Relaxed structures: Fd-3m Mg2GeO4(111) on Fdd2 TiP2S6(100)

4 cells of Mg2GeO4(111) on 1 of TiP2S6(100), with [1-10] along [010]; the film is strained by +4.6% and −4.8% in the plane and +0.2% along its normal. The learned potential PET-MAD placed the film on the substrate, for up to three pairs of terminations. DFT then relaxed up to 6 Å on each side of the interface, with the rest of the substrate held and the rest of the film rigid, and the same atoms of each slab alone.

The interface (32 Ge, 64 Mg, 128 O, 20 P, 60 S and 10 Ti atoms), relaxed in r2SCAN+rVV10:
314
Lattice="11.07 0 0 -5.535 10.5319 0 0 0 53.76" pbc="T T F"
S 7.407 0.259 6.662
S 8.138 3.623 6.936
P 7.427 1.815 7.761
S 5.141 5.648 8.195
S 5.674 8.954 8.544
S -0.288 1.654 8.679
S 5.776 2.41 8.812
Ti 7.094 4.406 8.82
P 5.964 7.119 9.306
P 8.917 1.783 9.449
S -3.229 6.522 9.764
S 2.419 0.289 10.247
Ti 11.048 0.005 10.432
S 8.623 3.552 10.451
S 8.647 0.176 10.642
S 2.538 3.619 10.558
S 2.896 7.027 10.649
P 4.831 7.132 11.221
P 2.087 1.854 11.461
S 0.234 1.638 12.234
S 0.334 5.537 12.21
S 5.469 8.806 12.159
Ti 2.753 5.269 12.337
S 5.201 5.484 12.315
S 5.335 1.664 12.463
S 0.223 8.876 12.487
P 3.464 1.858 13.196
P 0.696 7.123 13.402
S 7.962 0.273 14.129
S 3.02 3.612 14.112
S 2.557 6.91 14.154
Ti 5.535 0.005 14.253
S 3.108 0.273 14.377
S 8.05 3.612 14.395
S -2.557 6.91 14.352
P -0.696 7.123 15.105
P 7.606 1.858 15.31
S 5.875 5.539 16.038
S -0.253 8.878 16.02
S 5.745 1.644 16.063
Ti -2.768 5.271 16.162
S -0.21 1.644 16.26
S -0.34 5.539 16.285
S 5.788 8.878 16.303
P 8.999 1.858 17.013
P 6.231 7.123 17.218
S 2.427 0.273 17.946
S 8.555 3.612 17.929
S -2.978 6.91 17.971
Ti 0 0.005 18.07
S 8.643 0.273 18.194
S 2.515 3.612 18.211
S 2.978 6.91 18.169
P 4.839 7.123 18.922
P 2.071 1.858 19.127
S 5.282 8.878 19.837
S 0.21 1.644 19.88
S 0.34 5.539 19.855
Ti 2.768 5.271 19.978
S 5.325 1.644 20.077
S 5.195 5.539 20.102
S 0.253 8.878 20.12
P 3.464 1.858 20.83
P 0.685 7.118 21.047
S 8.011 0.276 21.744
S 3.011 3.62 21.739
S -2.576 6.884 21.784
S 2.543 6.896 21.809
Ti 5.569 0.02 21.88
S 8.014 3.651 21.952
S 3.138 0.295 22.055
P -0.784 7.15 22.7
P 7.683 1.886 22.906
S 5.801 1.673 23.644
S -0.315 8.903 23.623
Ti 8.105 5.354 23.676
S 5.582 5.555 23.758
S -0.572 5.636 24.013
S -0.142 1.765 24.675
P 8.889 1.896 24.8
S 4.525 8.621 24.845
P 5.855 7.093 25.022
S -3.215 7.289 25.14
S 8.295 3.733 25.465
S 8.182 0.335 25.802
Ti 5.166 10.517 26.262
S -3.883 9.774 26.725
S 3.529 5.239 27.136
P 5.216 6.361 27.096
Mg 3.163 1.05 27.433
S 7.014 5.491 27.619
O 4.773 0.309 27.962
O 10.265 0.331 28.045
O 1.901 2.317 28.036
O 4.972 7.469 28.206
O 7.438 2.179 28.339
O -0.686 7.394 28.261
Mg -0.8 9.245 29.047
Mg 0.713 1.301 29.181
Mg 5.889 1.326 29.156
Mg 8.867 1.267 29.152
Mg 2.173 3.754 29.233
Mg 7.509 3.774 29.333
Mg -2.037 6.563 29.266
Mg 4.888 9.332 29.333
Mg 3.503 6.544 29.38
Mg 0.61 6.627 29.363
Mg 6.318 6.612 29.63
O 2.056 5.648 30.332
O 3.44 8.32 30.312
O 1.99 0.329 30.385
O 7.613 0.324 30.395
O 0.691 3.017 30.385
O 9.026 3.011 30.397
O -0.691 5.549 30.398
O -2.162 8.281 30.369
O 0.718 8.303 30.393
O 6.211 8.355 30.445
O 10.349 0.426 30.517
O 6.158 3.06 30.524
O 3.482 3.16 30.477
O 7.693 5.612 30.517
O 4.858 5.686 30.506
O 4.895 0.257 30.584
Ge 2.049 9.239 31.036
Ge -0.677 3.896 31.058
Ge 4.827 3.984 31.143
Ge -3.442 9.275 31.058
Mg 2.178 2.05 31.502
Mg 7.592 2.091 31.576
Mg -0.718 7.568 31.622
Mg 4.811 7.55 31.682
Ge 2.056 5.674 32.193
Ge 4.869 0.403 32.278
Ge 10.393 0.451 32.266
Ge 7.649 5.671 32.302
O 0.724 1.362 32.844
O -0.683 3.989 32.837
O 2.076 4.007 32.775
O 7.625 3.98 32.822
O 0.685 6.618 32.783
O 3.443 6.619 32.796
O 6.24 6.63 32.827
O 2.096 9.244 32.819
O -3.449 9.26 32.838
O 4.845 9.256 32.815
O 3.478 1.351 32.873
O 6.249 1.354 32.893
O 8.998 1.361 32.861
O 4.852 4.036 32.907
O -2.049 6.632 32.853
O -0.686 9.215 32.861
Mg 2.087 0.476 34.033
Mg 7.622 0.476 34.033
Mg 0.703 3.108 34.033
Mg 3.472 3.108 34.032
Mg 6.238 3.108 34.033
Mg 9.007 3.108 34.032
Mg -0.681 5.742 34.033
Mg 4.854 5.742 34.033
Mg -2.064 8.374 34.033
Mg 0.704 8.374 34.032
Mg 3.471 8.374 34.033
Mg 6.239 8.374 34.032
O 2.088 2.203 35.219
O 7.623 2.203 35.219
O -2.073 4.826 35.203
O 3.462 4.826 35.203
O 0.691 4.862 35.205
O 6.226 4.862 35.205
O -0.679 7.469 35.219
O 4.856 7.469 35.219
O -4.841 10.092 35.203
O -2.076 10.127 35.205
O 0.694 10.092 35.203
O 3.459 10.127 35.205
O -0.661 2.205 35.254
O 4.874 2.205 35.254
O -3.429 7.471 35.254
O 2.106 7.471 35.254
Ge 4.856 0.5 35.819
Ge 10.391 0.5 35.819
Ge 2.088 5.765 35.819
Ge 7.623 5.765 35.819
Mg -0.68 3.986 36.411
Mg 4.855 3.986 36.411
Mg -3.448 9.252 36.411
Mg 2.087 9.252 36.411
Ge 2.086 2.207 37.002
Ge 7.621 2.207 37.002
Ge -0.681 7.473 37.002
Ge 4.854 7.473 37.002
O 2.067 0.501 37.568
O 4.853 0.503 37.602
O 7.603 0.501 37.568
O 10.388 0.503 37.602
O 0.712 3.145 37.617
O 3.482 3.111 37.616
O 6.247 3.145 37.617
O 9.017 3.111 37.616
O -0.7 5.767 37.568
O 2.085 5.769 37.602
O 4.835 5.767 37.568
O 7.62 5.769 37.602
O -2.055 8.411 37.617
O 0.714 8.377 37.616
O 3.48 8.411 37.617
O 6.249 8.377 37.616
Mg -0.681 2.231 38.791
Mg 4.854 2.231 38.791
Mg -2.064 4.863 38.791
Mg 0.704 4.864 38.79
Mg 3.471 4.863 38.791
Mg 6.239 4.864 38.79
Mg -3.448 7.497 38.791
Mg 2.087 7.497 38.791
Mg -4.832 10.129 38.791
Mg -2.063 10.13 38.79
Mg 0.703 10.129 38.791
Mg 3.472 10.13 38.79
O 3.462 1.315 39.961
O 8.997 1.315 39.961
O 0.692 1.351 39.963
O 6.226 1.351 39.963
O -0.679 3.959 39.977
O 2.106 3.96 40.011
O 4.856 3.959 39.977
O 7.641 3.96 40.011
O -2.076 6.617 39.963
O 0.694 6.581 39.961
O 3.459 6.617 39.963
O 6.229 6.581 39.961
O -3.447 9.225 39.977
O -0.661 9.226 40.011
O 2.088 9.225 39.977
O 4.874 9.226 40.011
Ge 2.088 2.255 40.577
Ge 7.623 2.255 40.577
Ge -0.68 7.521 40.577
Ge 4.856 7.521 40.577
Mg 4.855 0.475 41.169
Mg 10.39 0.475 41.169
Mg 2.087 5.741 41.169
Mg 7.622 5.741 41.169
Ge -0.681 3.962 41.76
Ge 4.854 3.962 41.76
Ge -3.449 9.228 41.76
Ge 2.086 9.228 41.76
O -0.75 2.284 42.349
O 4.785 2.284 42.349
O 0.664 4.95 42.312
O 6.199 4.95 42.312
O -3.382 7.54 42.328
O 2.153 7.54 42.328
O 2.068 2.305 42.368
O 7.603 2.305 42.368
O -2.053 4.867 42.375
O 3.482 4.867 42.375
O -0.654 7.566 42.353
O 4.881 7.566 42.353
O -2.052 10.132 42.354
O 3.483 10.132 42.354
O -4.806 10.179 42.376
O 0.729 10.179 42.376
Mg 2 4.063 43.431
Mg 7.535 4.063 43.431
Mg 3.372 1.217 43.471
Mg 8.907 1.217 43.471
Mg -1.951 6.598 43.523
Mg 3.584 6.598 43.523
Mg 0.645 1.524 43.634
Mg 6.18 1.524 43.634
Mg 0.776 6.737 43.596
Mg 6.311 6.737 43.596
Mg -0.701 9.322 43.617
Mg 4.834 9.322 43.617
O 4.818 0.59 44.645
O 10.353 0.59 44.645
O 0.684 3.276 44.616
O 6.219 3.276 44.616
O 2.192 5.711 44.57
O 7.727 5.711 44.57
O 0.666 8.368 44.696
O 6.201 8.368 44.696
O 2.025 0.648 44.806
O 7.56 0.648 44.806
O -0.569 5.93 44.878
O 4.966 5.93 44.878
O -2.145 8.633 45.019
O 3.39 8.633 45.019
Ge -3.657 9.481 45.431
Ge 1.878 9.481 45.431
Ge -0.178 4.345 45.688
Ge 5.357 4.345 45.688
O -1.905 3.835 46.094
O 3.629 3.835 46.094
Mg -0.778 7.673 46.154
Mg 4.757 7.673 46.154
Ge 2.588 5.386 46.282
Ge 8.123 5.386 46.282
Ge 5.069 0.6 46.465
Ge 10.604 0.6 46.465
Mg 2.282 1.858 46.548
Mg 7.817 1.858 46.548
O -4.895 9.691 46.769
O 0.64 9.691 46.769
O 1.014 4.865 46.913
O 6.549 4.865 46.913
O 0.416 1.993 46.961
O 5.951 1.993 46.961
O 3.474 0.436 47.087
O 9.009 0.436 47.087
O -2.104 6.582 47.123
O 3.431 6.582 47.123

The strained slab of Fd-3m Mg2GeO4(111) alone (32 Ge, 64 Mg and 128 O atoms), relaxed in r2SCAN+rVV10:
224
Lattice="11.07 0 0 -5.535 10.5319 0 0 0 33.6" pbc="T T F"
O 4.852 0.246 7.272
O 10.387 0.246 7.272
O 2.084 2.224 7.468
O 7.619 2.224 7.468
O -0.683 7.257 7.453
O 4.852 7.257 7.453
Mg -0.683 9.111 8.149
Mg 4.852 9.111 8.149
Mg 0.674 1.174 8.233
Mg 3.495 1.174 8.232
Mg 6.209 1.174 8.233
Mg 9.03 1.174 8.232
Mg 2.084 3.72 8.561
Mg 7.619 3.72 8.561
Mg -1.986 6.582 8.607
Mg 0.621 6.582 8.606
Mg 3.549 6.582 8.607
Mg 6.156 6.582 8.606
O 2.084 0.319 9.525
O 7.619 0.319 9.525
O 2.084 5.606 9.478
O 7.619 5.606 9.478
O -2.096 8.314 9.559
O 0.729 8.314 9.559
O 3.439 8.314 9.559
O 6.264 8.314 9.559
O 0.664 3.008 9.663
O 3.505 3.008 9.663
O 6.199 3.008 9.663
O 9.04 3.008 9.663
O -0.683 5.551 9.68
O 4.852 5.551 9.68
O 4.852 0.38 9.766
O 10.387 0.38 9.766
Ge -3.451 9.244 10.216
Ge 2.084 9.244 10.216
Ge -0.683 3.885 10.322
Ge 4.852 3.885 10.322
Mg 2.085 2.031 10.743
Mg 7.62 2.031 10.743
Mg -0.683 7.616 10.832
Mg 4.852 7.616 10.832
Ge 2.084 5.68 11.382
Ge 7.619 5.68 11.382
Ge 4.852 0.435 11.472
Ge 10.387 0.435 11.472
O 2.083 4.012 11.947
O 7.618 4.012 11.947
O -2.068 6.621 11.963
O 0.704 6.624 11.963
O 3.467 6.621 11.963
O 6.239 6.624 11.963
O -0.684 9.238 12.044
O 4.851 9.238 12.044
O -3.45 9.257 12
O 2.085 9.257 12
O 0.716 1.358 12.076
O 3.455 1.361 12.077
O 6.251 1.358 12.076
O 8.99 1.361 12.077
O -0.683 4 12.088
O 4.853 4 12.088
Mg 2.084 0.473 13.218
Mg 7.619 0.473 13.218
Mg 0.701 3.106 13.218
Mg 3.469 3.106 13.217
Mg 6.236 3.106 13.218
Mg 9.004 3.106 13.217
Mg -0.683 5.739 13.218
Mg 4.852 5.739 13.218
Mg -2.067 8.371 13.218
Mg 0.702 8.372 13.217
Mg 3.468 8.371 13.218
Mg 6.237 8.372 13.217
O -0.664 2.203 14.439
O 2.086 2.201 14.404
O 4.871 2.203 14.439
O 7.621 2.201 14.404
O -2.076 4.824 14.389
O 3.459 4.824 14.389
O 0.689 4.859 14.39
O 6.224 4.859 14.39
O -3.431 7.468 14.439
O -0.682 7.467 14.404
O 2.104 7.468 14.439
O 4.853 7.467 14.404
O -4.843 10.09 14.389
O -2.078 10.125 14.39
O 0.692 10.09 14.389
O 3.457 10.125 14.39
Ge 4.853 0.497 15.004
Ge 10.388 0.497 15.004
Ge 2.086 5.763 15.004
Ge 7.621 5.763 15.004
Mg -0.682 3.984 15.596
Mg 4.853 3.984 15.596
Mg -3.45 9.25 15.596
Mg 2.085 9.25 15.596
Ge 2.084 2.204 16.187
Ge 7.619 2.204 16.187
Ge -0.684 7.47 16.187
Ge 4.851 7.47 16.187
O 2.065 0.499 16.753
O 4.85 0.501 16.788
O 7.6 0.499 16.753
O 10.385 0.501 16.788
O 0.71 3.143 16.803
O 3.479 3.109 16.801
O 6.245 3.143 16.803
O 9.014 3.109 16.801
O -0.702 5.764 16.753
O 2.083 5.766 16.788
O 4.833 5.764 16.753
O 7.618 5.766 16.788
O -2.058 8.409 16.803
O 0.712 8.375 16.801
O 3.477 8.409 16.803
O 6.247 8.375 16.801
Mg -0.683 2.229 17.976
Mg 4.852 2.229 17.976
Mg -2.067 4.861 17.976
Mg 0.702 4.861 17.975
Mg 3.469 4.861 17.976
Mg 6.237 4.861 17.975
Mg -3.451 7.495 17.976
Mg 2.084 7.495 17.976
Mg -4.834 10.127 17.976
Mg -2.066 10.127 17.975
Mg 0.701 10.127 17.976
Mg 3.469 10.127 17.975
O 0.689 1.349 19.148
O 3.459 1.313 19.146
O 6.224 1.349 19.148
O 8.994 1.313 19.146
O -2.078 6.615 19.148
O 0.692 6.579 19.146
O 3.457 6.615 19.148
O 6.227 6.579 19.146
O -0.682 3.956 19.162
O 2.104 3.958 19.197
O 4.853 3.956 19.162
O 7.639 3.958 19.197
O -3.449 9.222 19.162
O -0.664 9.224 19.197
O 2.086 9.222 19.162
O 4.871 9.224 19.197
Ge 2.086 2.253 19.762
Ge 7.621 2.253 19.762
Ge -0.682 7.518 19.762
Ge 4.853 7.518 19.762
Mg 4.853 0.473 20.354
Mg 10.388 0.473 20.354
Mg 2.085 5.739 20.354
Mg 7.62 5.739 20.354
Ge -0.684 3.96 20.945
Ge 4.851 3.96 20.945
Ge -3.451 9.226 20.945
Ge 2.084 9.226 20.945
O -0.753 2.282 21.534
O 4.782 2.282 21.534
O 0.661 4.948 21.497
O 6.196 4.948 21.497
O -3.384 7.537 21.513
O 2.151 7.537 21.513
O -0.656 7.564 21.539
O 4.879 7.564 21.539
O -2.055 10.13 21.539
O 3.48 10.13 21.539
O 2.065 2.303 21.553
O 7.6 2.303 21.553
O -2.056 4.865 21.56
O 3.479 4.865 21.56
O -4.808 10.176 21.561
O 0.727 10.176 21.561
Mg 1.997 4.061 22.616
Mg 7.532 4.061 22.616
Mg 3.37 1.215 22.657
Mg 8.905 1.215 22.657
Mg -1.953 6.596 22.708
Mg 3.582 6.596 22.708
Mg 0.642 1.522 22.819
Mg 6.177 1.522 22.819
Mg 0.774 6.735 22.782
Mg 6.309 6.735 22.782
Mg -0.703 9.32 22.802
Mg 4.832 9.32 22.802
O 4.816 0.588 23.83
O 10.351 0.588 23.83
O 0.681 3.274 23.801
O 6.216 3.274 23.801
O 2.189 5.709 23.755
O 7.724 5.709 23.755
O 0.663 8.366 23.881
O 6.198 8.366 23.881
O 2.022 0.646 23.991
O 7.557 0.646 23.991
O -0.571 5.928 24.064
O 4.964 5.928 24.064
O -2.147 8.631 24.204
O 3.388 8.631 24.204
Ge -3.659 9.479 24.616
Ge 1.876 9.479 24.616
Ge -0.18 4.343 24.873
Ge 5.355 4.343 24.873
O -1.908 3.833 25.28
O 3.627 3.833 25.28
Mg -0.78 7.67 25.339
Mg 4.755 7.67 25.339
Ge 2.586 5.384 25.468
Ge 8.121 5.384 25.468
Ge 5.066 0.597 25.65
Ge 10.601 0.597 25.65
Mg 2.28 1.856 25.733
Mg 7.815 1.856 25.733
O -4.898 9.688 25.954
O 0.637 9.688 25.954
O 0.414 1.99 26.146
O 5.949 1.99 26.146
O 1.012 4.862 26.099
O 6.547 4.862 26.099
O 3.472 0.434 26.272
O 9.007 0.434 26.272
O -2.106 6.579 26.308
O 3.429 6.579 26.308

The interface (32 Ge, 64 Mg, 128 O, 20 P, 60 S and 10 Ti atoms), relaxed in r2SCAN+rVV10:
314
Lattice="11.07 0 0 -5.535 10.5319 0 0 0 53.76" pbc="T T F"
S 7.407 0.259 7.118
S 8.138 3.623 7.393
P 7.427 1.815 8.217
S 5.141 5.648 8.651
S 5.674 8.954 9.001
S -0.288 1.654 9.135
S 5.776 2.41 9.269
Ti 7.094 4.406 9.276
P 5.964 7.119 9.762
P 8.917 1.783 9.905
S -3.229 6.522 10.221
S 2.419 0.289 10.704
Ti 11.048 0.005 10.888
S 8.623 3.552 10.908
S 2.538 3.619 11.015
S 8.647 0.176 11.099
S 2.896 7.027 11.106
P 4.831 7.132 11.678
P 2.087 1.854 11.918
S 5.469 8.806 12.615
S 0.234 1.638 12.69
S 0.334 5.537 12.666
Ti 2.753 5.269 12.793
S 5.201 5.484 12.772
S 5.335 1.664 12.92
S 0.223 8.876 12.944
P 3.464 1.858 13.653
P 0.696 7.123 13.858
S 7.962 0.273 14.586
S 3.02 3.612 14.569
S 2.557 6.91 14.611
Ti 5.535 0.005 14.71
S 3.108 0.273 14.834
S -2.557 6.91 14.809
S 8.05 3.612 14.851
P -0.696 7.123 15.562
P 7.606 1.858 15.767
S 5.745 1.644 16.519
S 5.875 5.539 16.494
S -0.253 8.878 16.477
Ti -2.768 5.271 16.618
S -0.21 1.644 16.717
S -0.34 5.539 16.742
S 5.788 8.878 16.76
P 8.999 1.858 17.47
P 6.231 7.123 17.675
S 2.427 0.273 18.403
S 8.555 3.612 18.385
S -2.978 6.91 18.428
Ti 0 0.005 18.527
S 2.978 6.91 18.625
S 8.643 0.273 18.65
S 2.515 3.612 18.668
P 4.839 7.123 19.378
P 2.071 1.858 19.583
S 0.21 1.644 20.336
S 0.34 5.539 20.311
S 5.282 8.878 20.294
Ti 2.768 5.271 20.435
S 5.325 1.644 20.534
S 5.195 5.539 20.559
S 0.253 8.878 20.576
P 3.464 1.858 21.287
P 0.67 7.119 21.526
S 2.996 3.618 22.193
S 2.54 6.9 22.266
Ti 5.502 0.036 22.357
S -2.601 6.908 22.405
S 3.079 0.282 22.475
S 7.943 0.126 22.672
S 8.398 3.39 22.783
P -0.769 7.157 23.247
P 7.537 1.804 23.706
S 5.82 5.426 23.724
S 5.584 8.882 23.758
S 5.528 1.866 23.953
S -0.409 8.945 24.125
Ti 8.117 5.336 24.174
S -0.533 5.675 24.592
P 5.695 7.231 24.729
P 8.096 1.805 25.914
S -3.598 6.948 25.944
S 2.288 8.063 26.129
S 8.024 3.851 26.201
P 4.08 7.026 26.3
S 9.903 0.997 26.428
S 3.826 5.079 26.555
S 6.682 0.753 26.826
S 5.094 8.327 27.484
Ti 3.164 9.772 27.911
Mg 1.008 7.623 28.397
Mg 7.807 4.975 28.52
Mg -3.241 8.159 28.491
Mg -1.137 2.321 28.649
Mg 4.654 2.107 28.862
Mg 2.933 5.309 28.901
O 1.442 9.469 28.943
O 2.939 1.28 29.347
O -1.649 4.128 29.314
O 1.146 4.382 29.254
O -0.439 6.749 29.327
O -1.809 9.208 29.338
O 8.297 1.55 29.39
O 6.501 3.893 29.445
O 3.878 9.748 29.44
O -4.408 9.369 29.454
O 3.874 3.749 29.571
O 4.826 6.31 29.565
O -3.288 6.577 29.556
O 2.313 6.969 29.585
O 0.217 1.676 29.75
O 5.784 1.036 29.974
Ge -0.275 5.11 29.979
Ge 7.439 0.221 30.134
Ge -3.041 10.284 30.07
Mg 2.008 2.814 30.185
Ge 5.197 4.783 30.243
Mg 5.148 8.296 30.344
Mg 7.955 3.175 30.623
Mg -0.576 8.4 30.59
Ge -3.206 6.67 31.318
Ge 2.386 6.87 31.334
Ge -0.281 1.481 31.404
Ge 5.223 1.364 31.65
O 7.931 4.961 31.821
O -0.356 5.075 31.771
O 2.438 5.18 31.832
O 6.482 7.63 31.838
O 0.93 7.748 31.85
O 2.277 10.393 31.815
O 3.825 2.33 31.931
O 9.348 2.415 31.894
O -1.826 7.608 31.9
O 3.796 7.783 31.86
O -3.121 10.326 31.863
O 5.158 10.334 31.891
O 6.608 2.413 32.009
O 1.093 2.474 31.982
O 5.207 4.961 31.99
O -0.412 10.152 31.951
Mg -1.721 4.142 33.042
Mg 3.759 4.122 33.033
Mg 1.066 4.204 33.01
Mg -4.538 9.394 33.008
Mg 3.793 9.451 33.016
Mg 2.397 1.537 33.102
Mg 7.975 1.559 33.135
Mg 6.581 4.153 33.137
Mg -0.385 6.793 33.068
Mg 5.124 6.798 33.066
Mg -1.786 9.38 33.106
Mg 1.005 9.374 33.096
O 1.005 0.624 34.255
O 6.54 0.624 34.255
O 3.77 0.66 34.257
O 9.305 0.66 34.257
O -0.35 3.269 34.305
O 2.4 3.267 34.271
O 5.185 3.269 34.305
O 7.934 3.267 34.271
O -1.762 5.89 34.255
O 1.003 5.926 34.257
O 3.773 5.89 34.255
O 6.538 5.926 34.257
O -3.118 8.535 34.305
O -0.368 8.533 34.271
O 2.418 8.535 34.305
O 5.167 8.533 34.271
Ge -0.368 1.564 34.871
Ge 5.167 1.564 34.871
Ge -3.136 6.83 34.871
Ge 2.399 6.83 34.871
Mg -0.369 5.05 35.463
Mg 5.166 5.05 35.463
Mg -3.136 10.316 35.463
Mg 2.399 10.316 35.463
Ge 2.398 3.271 36.054
Ge 7.933 3.271 36.054
Ge -0.37 8.537 36.054
Ge 5.165 8.537 36.054
O 2.379 1.565 36.62
O 7.914 1.565 36.62
O -0.389 6.831 36.62
O 5.146 6.831 36.62
O -0.371 1.567 36.654
O 5.164 1.567 36.654
O -1.742 4.176 36.668
O 1.023 4.209 36.669
O 3.793 4.176 36.668
O 6.558 4.209 36.669
O -3.139 6.833 36.654
O 2.396 6.833 36.654
O -4.51 9.441 36.668
O 1.025 9.441 36.668
O -1.744 9.475 36.669
O 3.791 9.475 36.669
Mg 1.015 0.661 37.842
Mg 3.783 0.662 37.842
Mg 6.55 0.661 37.842
Mg 9.318 0.662 37.842
Mg -0.369 3.295 37.842
Mg 5.166 3.295 37.842
Mg -1.753 5.927 37.842
Mg 1.015 5.928 37.842
Mg 3.782 5.927 37.842
Mg 6.55 5.928 37.842
Mg -3.137 8.561 37.842
Mg 2.398 8.561 37.842
O 1.003 2.415 39.015
O 3.773 2.379 39.013
O 6.538 2.415 39.015
O 9.308 2.379 39.013
O -0.368 5.023 39.029
O 5.167 5.023 39.029
O 1.005 7.645 39.013
O 6.54 7.645 39.013
O -1.765 7.681 39.015
O 3.77 7.681 39.015
O -3.135 10.289 39.029
O 2.399 10.289 39.029
O 2.418 5.024 39.063
O 7.953 5.024 39.063
O -0.35 10.29 39.063
O 5.185 10.29 39.063
Ge 2.399 3.319 39.629
Ge 7.934 3.319 39.629
Ge -0.368 8.585 39.629
Ge 5.167 8.585 39.629
Mg -0.369 1.54 40.221
Mg 5.166 1.54 40.221
Mg -3.136 6.805 40.221
Mg 2.399 6.805 40.221
Ge -0.37 5.026 40.812
Ge 5.165 5.026 40.812
Ge -3.138 10.292 40.812
Ge 2.398 10.292 40.812
O 1.023 0.699 41.427
O 3.793 0.665 41.426
O 6.558 0.699 41.427
O 9.328 0.665 41.426
O -0.389 3.32 41.377
O 2.396 3.322 41.412
O 5.146 3.32 41.377
O 7.931 3.322 41.412
O 1.025 5.931 41.426
O 6.561 5.931 41.426
O -1.744 5.965 41.427
O 3.791 5.965 41.427
O -3.156 8.586 41.377
O -0.371 8.588 41.412
O 2.379 8.586 41.377
O 5.164 8.588 41.412
Mg 0.994 2.451 42.587
Mg 3.785 2.459 42.648
Mg 6.53 2.451 42.587
Mg 9.32 2.459 42.648
Mg 2.456 5.053 42.621
Mg 7.991 5.053 42.621
Mg -1.77 7.712 42.625
Mg 3.765 7.712 42.625
Mg -0.353 10.326 42.577
Mg 5.182 10.326 42.577
Mg 0.98 7.757 42.712
Mg 6.515 7.757 42.712
O -1.788 9.454 43.584
O 3.747 9.454 43.584
O 1.119 4.118 43.699
O 6.654 4.118 43.699
O 2.349 1.665 43.751
O 7.884 1.665 43.751
O -0.44 6.837 43.808
O 5.095 6.837 43.808
O -0.406 1.49 43.858
O 5.13 1.49 43.858
O -1.685 4.188 43.868
O 3.85 4.188 43.868
O -3.25 6.758 43.937
O 2.285 6.758 43.937
O -4.565 9.498 43.855
O 0.97 9.498 43.855
Ge -0.225 5.135 44.164
Ge 5.31 5.135 44.164
Ge -3.129 10.485 44.15
Ge 2.406 10.485 44.15
Mg 2.301 3.193 45.222
Mg 7.836 3.193 45.222
Mg -0.903 9.259 45.342
Mg 4.632 9.259 45.342
Ge -0.398 1.545 45.683
Ge 5.137 1.545 45.683
Ge -3.331 6.753 45.728
Ge 2.204 6.753 45.728
O 2.996 0.012 45.773
O 8.531 0.012 45.773
O 0.33 5.348 45.87
O 5.865 5.348 45.87
O 3.748 2.456 46.3
O 9.283 2.456 46.3
O 0.75 2.732 46.289
O 6.285 2.732 46.289
O -2.139 8.032 46.312
O 3.396 8.032 46.312
O 0.117 0.009 46.38
O 5.652 0.009 46.38
O -2.341 5.439 46.47
O 3.194 5.439 46.47
O 0.886 7.77 46.489
O 6.421 7.77 46.489
Mg -0.756 6.764 46.572
Mg 4.779 6.764 46.572
Mg -0.751 3.966 46.712
Mg 4.784 3.966 46.712
Mg -3.766 9.493 46.716
Mg 1.769 9.493 46.716
